Relaxed structures from a DFT study of Cl at the Σ3 (112)[1-10] symmetric tilt grain boundary in fcc Cu

They can include metastable forms and reference structures, such as a clean host or a free molecule. Learned potentials proposed many of the starting structures, and made any amorphous part.

A bicrystal and its third vector (ClCu57), relaxed in r2SCAN:
58
Lattice="2.5284 0 0.0002 0 6.1932 0.0025 0.0029 0.0171 43.0598" pbc="T T T"
Cu 2.505 0.019 0.945
Cu 1.241 4.109 0.857
Cu 2.505 2.299 2.027
Cu 1.241 0.371 2.976
Cu 2.505 4.476 3.214
Cu 1.241 2.527 4.208
Cu 2.505 0.485 5.041
Cu 1.241 4.611 5.542
Cu 2.506 2.582 6.394
Cu 1.241 0.51 7.158
Cu 2.506 4.642 7.794
Cu 1.242 2.589 8.578
Cu 2.506 0.521 9.316
Cu 1.242 4.654 10.008
Cu 2.506 2.594 10.76
Cu 1.242 0.529 11.492
Cu 2.506 4.661 12.209
Cu 1.242 2.598 12.943
Cu 2.506 0.537 13.68
Cu 1.242 4.668 14.399
Cu 2.506 2.605 15.124
Cu 1.242 0.545 15.873
Cu 2.507 4.679 16.579
Cu 1.242 2.603 17.297
Cu 2.508 0.529 18.099
Cu 1.244 4.678 18.741
Cu 2.504 2.572 19.425
Cu 1.242 0.523 20.314
Cl 2.505 3.567 21.522
Cu 2.508 5.823 22.293
Cu 1.246 1.562 23.089
Cu 2.505 3.661 23.913
Cu 1.242 5.74 24.536
Cu 2.509 1.616 25.291
Cu 1.244 3.693 26.044
Cu 2.508 5.759 26.747
Cu 1.244 1.619 27.482
Cu 2.508 3.682 28.215
Cu 1.244 5.743 28.938
Cu 2.508 1.614 29.668
Cu 1.244 3.678 30.402
Cu 2.508 5.742 31.127
Cu 1.244 1.611 31.856
Cu 2.508 3.674 32.591
Cu 1.244 5.735 33.315
Cu 2.508 1.606 34.037
Cu 1.244 3.667 34.785
Cu 2.509 5.73 35.5
Cu 1.244 1.602 36.218
Cu 2.509 3.666 36.989
Cu 1.245 5.723 37.678
Cu 2.509 1.6 38.388
Cu 1.245 3.66 39.214
Cu 2.509 5.712 39.841
Cu 1.244 1.598 40.546
Cu 2.51 3.623 41.515
Cu 1.246 5.754 41.959
Cu 1.247 1.913 42.932
